Relaxed structures from a DFT study of SiMe3(NHSiMe3) adsorbed on bare amorphous InGaZnO4

They can include metastable forms and reference structures, such as a clean host or a free molecule. Learned potentials proposed many of the starting structures, and made any amorphous part.

A slab (C6Ga12H25In12NO51Si2Zn12), relaxed in r2SCAN+rVV10 with the first 49 atoms held:
121
Lattice="10.829 0 0 0.3179 10.7511 0 0 0 35" pbc="T T F"
H 6.159 1.301 5.038
H 9.985 6.903 5
O 6.706 1.677 5.732
H 1.831 8.44 5.737
O 10.09 6.826 5.95
O 8.868 9.608 6.05
H 6.772 5.285 6.134
O 2.513 8.651 6.381
H 3.297 10.146 6.561
Zn 3.717 7.121 6.902
Zn 6.086 3.032 7.03
O 6.423 4.947 6.963
O 2.601 5.678 7.016
In 7.698 0.346 7.124
Zn 0.766 6.134 7.088
Ga 9.493 8.29 7.071
O 3.888 10.652 7.162
O 5.386 7.717 7.442
O 4.489 2.702 8.114
O 0.259 7.92 8.051
O 1.716 3.176 8.243
Zn 1.709 9.127 8.236
Ga 4.83 9.322 8.173
O 7.258 2.042 8.269
In 2.622 1.39 8.402
H 9.552 5.044 8.396
O 10.501 5.272 8.447
O 6.345 10.305 8.376
O 8.415 7.617 8.45
In 3.377 4.463 8.578
In 6.727 6.307 8.645
O 9.246 10.389 8.787
O 0.994 0.127 8.881
O 3.435 8.629 9.243
In 5.629 1.426 9.6
O 8.09 4.944 9.619
O 4.987 5.459 9.582
Ga 10.218 0.599 9.681
O 9.913 2.411 9.734
Zn 8.079 2.971 9.749
In 10.23 7.105 9.838
In 7.68 9.351 9.783
In 0.573 3.853 9.89
O 3.678 0.929 10.12
O 2.184 5.177 10.183
Zn 4.381 7.154 10.381
O 6.287 7.765 10.385
O 6.467 2.804 10.964
Zn 2.419 8.977 10.968
O 0.594 8.489 10.832
O 6.592 0.097 10.979
O 10.447 5.529 11.199
Zn 5.742 4.595 11.293
O 8.8 8.275 11.307
Ga 8.714 4.996 11.444
O 9.989 0.283 11.519
O 1.468 2.527 11.552
Ga 2.895 1.282 11.804
O 3.23 7.362 11.898
Ga 10.251 9.26 12.018
In 2.401 5.421 12.188
O 7.191 5.722 12.162
Ga 7.173 7.565 12.212
O 8.986 3.357 12.254
O 2.795 10.283 12.318
In 6.406 1.305 12.605
O 4.279 4.621 12.573
In 10.565 1.94 12.699
O 4.316 1.735 12.889
O 5.81 8.53 13.128
Zn 3.948 8.662 13.213
Ga 4.662 3.343 13.839
O 10.786 9.287 13.753
O 6.496 3.017 13.921
O 8.163 7.973 13.943
Ga 8.257 3.482 14.022
O 1.414 5.328 14.01
O 1.25 1.404 14.126
Zn 1.735 10.243 14.061
O 6.994 0.131 14.185
O 9.28 1.978 14.423
Ga 6.857 9.169 14.51
O 8.868 5.035 14.643
H 5.216 6.412 14.653
Zn 1.661 7.177 14.687
O 2.716 8.675 14.668
Ga 9.678 8.343 14.967
H 6.908 6.062 15.063
Zn 8.698 0.416 15.184
In 1.833 3.094 15.197
Ga 10.541 5.214 15.223
H 3.906 0.466 15.383
O 3.781 3.403 15.391
C 5.898 6.157 15.469
O 10.777 7.017 15.581
H 5.583 5.178 15.85
H 6.579 1.586 16.137
O 9.056 9.58 16.129
O 0.417 3.957 16.286
C 3.745 0.195 16.433
N 6.352 8.992 16.43
H 3.308 10.162 16.488
H 3.39 7.954 16.726
H 7.372 9.051 16.679
H 3.379 1.093 16.941
Si 5.767 7.316 16.907
C 6.551 1.143 17.135
Si 5.665 10.476 17.242
H 3.614 6.317 17.349
C 3.977 7.348 17.422
H 7.556 0.848 17.456
H 6.211 1.923 17.824
H 7.952 6.789 17.938
C 6.912 6.787 18.276
H 3.782 7.693 18.436
H 6.673 5.768 18.589
C 5.466 10.113 19.061
H 6.84 7.432 19.152
H 4.79 9.294 19.298
H 4.757 0.262 19.543
H 6.436 9.9 19.518

A slab (C6Ga12H25In12NO51Si2Zn12), relaxed in r2SCAN+rVV10 with the first 49 atoms held:
121
Lattice="10.829 0 0 0.3179 10.7511 0 0 0 35" pbc="T T F"
H 6.159 1.301 5.038
H 9.985 6.903 5
O 6.706 1.677 5.732
H 1.831 8.44 5.737
O 10.09 6.826 5.95
O 8.868 9.608 6.05
H 6.772 5.285 6.134
O 2.513 8.651 6.381
H 3.297 10.146 6.561
Zn 3.717 7.121 6.902
Zn 6.086 3.032 7.03
O 6.423 4.947 6.963
O 2.601 5.678 7.016
In 7.698 0.346 7.124
Zn 0.766 6.134 7.088
Ga 9.493 8.29 7.071
O 3.888 10.652 7.162
O 5.386 7.717 7.442
O 4.489 2.702 8.114
O 0.259 7.92 8.051
O 1.716 3.176 8.243
Zn 1.709 9.127 8.236
Ga 4.83 9.322 8.173
O 7.258 2.042 8.269
In 2.622 1.39 8.402
H 9.552 5.044 8.396
O 10.501 5.272 8.447
O 6.345 10.305 8.376
O 8.415 7.617 8.45
In 3.377 4.463 8.578
In 6.727 6.307 8.645
O 9.246 10.389 8.787
O 0.994 0.127 8.881
O 3.435 8.629 9.243
In 5.629 1.426 9.6
O 8.09 4.944 9.619
O 4.987 5.459 9.582
Ga 10.218 0.599 9.681
O 9.913 2.411 9.734
Zn 8.079 2.971 9.749
In 10.23 7.105 9.838
In 7.68 9.351 9.783
In 0.573 3.853 9.89
O 3.678 0.929 10.12
O 2.184 5.177 10.183
Zn 4.381 7.154 10.381
O 6.287 7.765 10.385
O 6.467 2.804 10.964
Zn 2.419 8.977 10.968
O 6.552 0.07 10.973
O 0.601 8.411 11.03
O 10.431 5.519 11.19
O 8.826 8.306 11.189
Zn 5.688 4.555 11.284
O 1.508 2.468 11.429
Ga 8.702 4.978 11.423
O 9.997 0.288 11.526
Ga 2.943 1.271 11.806
O 3.248 7.309 11.92
Ga 7.14 7.485 12.097
Ga 10.193 9.27 12.127
In 2.377 5.391 12.226
O 7.152 5.637 12.155
O 9.036 3.404 12.321
O 2.906 10.255 12.283
In 6.477 1.208 12.626
O 4.265 4.559 12.613
In 10.665 1.994 12.651
O 4.401 1.675 12.885
O 5.842 8.357 13.255
Zn 3.947 8.471 13.345
O 8.402 7.736 13.532
Ga 4.734 3.27 13.841
O 1.253 4.728 13.847
O 6.58 2.894 13.945
O 10.684 9.621 13.909
O 1.434 1.491 14.001
Zn 1.91 10.384 13.986
O 7.654 10.609 14.006
Ga 8.323 3.393 14.061
O 9.459 1.983 14.434
Ga 7.155 8.918 14.437
O 2.558 8.701 14.643
Zn 0.832 8.061 14.759
Zn 9.053 0.174 14.891
O 8.895 4.952 14.898
Ga 8.669 6.82 15.106
In 2.001 3.076 15.197
Ga 10.796 5.032 15.207
O 3.96 3.282 15.447
H 5.418 0.387 15.455
O 10.512 6.845 15.526
O 7.602 8.019 15.993
H 0.657 0.525 16.159
O 0.557 3.832 16.388
C 5.481 0.023 16.48
H 5.7 9.683 16.515
H 6.408 2.869 16.567
H 8.175 2.712 16.729
H 1.265 9.587 16.668
H 8.579 9.544 16.784
N 8.838 10.546 16.866
H 4.613 0.433 17.006
C 1.002 10.59 17.014
C 7.212 2.468 17.188
Si 6.994 0.627 17.399
H 1.511 0.162 17.654
H 10.202 2.396 18.049
Si 10.24 10.696 17.983
H 7.181 2.984 18.15
H 10.141 8.321 18.638
C 9.965 1.622 18.787
C 6.663 0.158 19.182
C 10.171 9.271 19.18
H 9.062 1.913 19.321
H 6.827 9.83 19.271
H 5.738 0.647 19.5
H 10.785 1.613 19.513
H 9.298 9.309 19.833
H 11.064 9.26 19.81
H 7.444 0.45 19.884

A slab (Ga12H6In12O51Zn12), relaxed in r2SCAN+rVV10 with the first 49 atoms held:
93
Lattice="10.829 0 0 0.3179 10.7511 0 0 0 28" pbc="T T F"
H 6.159 1.301 5.038
H 9.985 6.903 5
O 6.706 1.677 5.732
H 1.831 8.44 5.737
O 10.09 6.826 5.95
H 6.772 5.285 6.134
O 8.868 9.608 6.05
O 2.513 8.651 6.381
H 3.297 10.146 6.561
Zn 3.717 7.121 6.902
Zn 6.086 3.032 7.03
O 6.423 4.947 6.963
O 2.601 5.678 7.016
In 7.698 0.346 7.124
Zn 0.766 6.134 7.088
Ga 9.493 8.29 7.071
O 3.888 10.652 7.162
O 5.386 7.717 7.442
O 4.489 2.702 8.114
O 0.259 7.92 8.051
O 1.716 3.176 8.243
Zn 1.709 9.127 8.236
Ga 4.83 9.322 8.173
O 7.258 2.042 8.269
In 2.622 1.39 8.402
H 9.552 5.044 8.396
O 10.501 5.272 8.447
O 8.415 7.617 8.45
O 6.345 10.305 8.376
In 3.377 4.463 8.578
In 6.727 6.307 8.645
O 9.246 10.389 8.787
O 0.994 0.127 8.881
O 3.435 8.629 9.243
In 5.629 1.426 9.6
O 8.09 4.944 9.619
O 4.987 5.459 9.582
Ga 10.218 0.599 9.681
O 9.913 2.411 9.734
Zn 8.079 2.971 9.749
In 10.23 7.105 9.838
In 7.68 9.351 9.783
In 0.573 3.853 9.89
O 3.678 0.929 10.12
O 2.184 5.177 10.183
Zn 4.381 7.154 10.381
O 6.287 7.765 10.385
O 6.467 2.804 10.964
Zn 2.419 8.977 10.968
O 0.615 8.439 10.885
O 6.575 0.085 11.001
O 10.448 5.513 11.196
O 8.822 8.266 11.233
Zn 5.711 4.58 11.3
Ga 8.723 4.965 11.446
O 9.986 0.26 11.519
O 1.43 2.498 11.55
Ga 2.872 1.284 11.794
O 3.273 7.397 11.918
Ga 10.249 9.236 12.028
O 7.178 5.669 12.136
In 2.393 5.476 12.19
Ga 7.168 7.5 12.162
O 8.982 3.324 12.264
O 2.813 10.28 12.321
In 6.344 1.351 12.591
O 4.26 4.657 12.587
In 10.541 1.913 12.723
O 4.278 1.794 12.859
O 5.883 8.42 13.274
Zn 4.013 8.663 13.265
O 8.31 7.881 13.717
O 10.756 9.34 13.788
O 6.476 3.072 13.893
Ga 4.633 3.372 13.853
Ga 8.239 3.512 14.028
O 1.409 5.428 14.011
Zn 1.763 10.238 14.065
O 6.772 0.202 14.231
O 1.207 1.384 14.157
Ga 7.152 9.167 14.396
O 9.221 1.969 14.462
O 8.903 5.074 14.569
Zn 1.717 7.22 14.749
O 2.76 8.717 14.709
Ga 9.684 8.26 14.902
Zn 8.498 0.452 15.157
Ga 10.57 5.238 15.178
In 1.824 3.043 15.254
O 3.755 3.392 15.4
O 10.798 7.045 15.63
O 8.544 9.431 15.796
O 0.373 3.945 16.243
